Relaxed surfaces of Te3MoO12 (P21)

Miller indices refer to the conventional cell with roughly a = 5.2 Å, b = 4.8 Å, c = 15.0 Å, beta = 92.1°. A slab's termination, or an adsorbate's site, needn't be the most stable one. Unless it was free, the lattice is the bulk crystal's, which may come from another functional.

A (001) slab (4 Mo, 48 O and 12 Te atoms), relaxed in r2SCAN+rVV10 with the first 38 atoms held:
64
Lattice="4.8704 0 0 0 5.1973 0 0 0 45.7194" pbc="T T F"
O 1.653 0.324 14.596
O 0.956 2.931 14.608
Te 0.09 1.299 15.101
Te 2.526 3.898 15.108
O 3.391 2.266 15.601
O 4.088 4.874 15.613
O 0.797 1.435 16.878
O 1.824 4.046 16.885
O 4.094 3.22 18.09
O 3.401 0.622 18.15
Te 0.093 1.603 18.648
Te 2.541 4.196 18.654
O 0.994 0.003 19.211
O 1.636 2.602 19.198
O 4.306 1.811 20.411
O 3.188 4.283 20.435
Mo 4.067 3.187 21.711
O 0.356 4.308 22.173
O 0.371 1.808 22.8
O 2.806 2.985 22.919
O 2.791 0.486 23.546
Mo 1.632 1.607 24.008
O 0.753 0.511 25.284
O 1.87 2.983 25.309
O 4.071 2.192 26.522
O 3.429 4.791 26.508
Te 0.106 0.597 27.065
Te 2.528 3.19 27.071
O 1.659 1.574 27.629
O 0.966 4.171 27.569
O 4.26 0.747 28.834
O 3.232 3.358 28.841
O 0.956 2.527 30.118
O 1.653 5.117 30.106
Te 0.09 0.895 30.611
Te 2.526 3.494 30.618
O 3.391 1.862 31.111
O 4.088 4.47 31.123
O 0.699 2.549 7.274
O 2.977 1.285 8.021
Mo 1.585 2.03 8.597
O 0.669 0.833 9.75
O 1.915 3.491 9.75
O 3.389 0.025 11.025
O 4.07 2.609 11.009
Te 0.086 0.994 11.545
Te 2.52 3.607 11.552
O 1.654 1.977 12.069
O 0.946 4.567 12.064
O 4.26 1.157 13.323
O 3.223 3.757 13.327
O 0.788 1.037 32.392
O 1.825 3.636 32.396
O 3.381 0.226 33.655
O 4.089 2.817 33.651
Te 0.085 1.186 34.168
Te 2.522 3.8 34.174
O 1.635 2.184 34.71
O 0.954 4.769 34.694
O 4.35 1.302 35.969
O 3.104 3.96 35.969
Mo 4.021 2.763 37.122
O 0.541 3.508 37.699
O 3.134 2.245 38.446
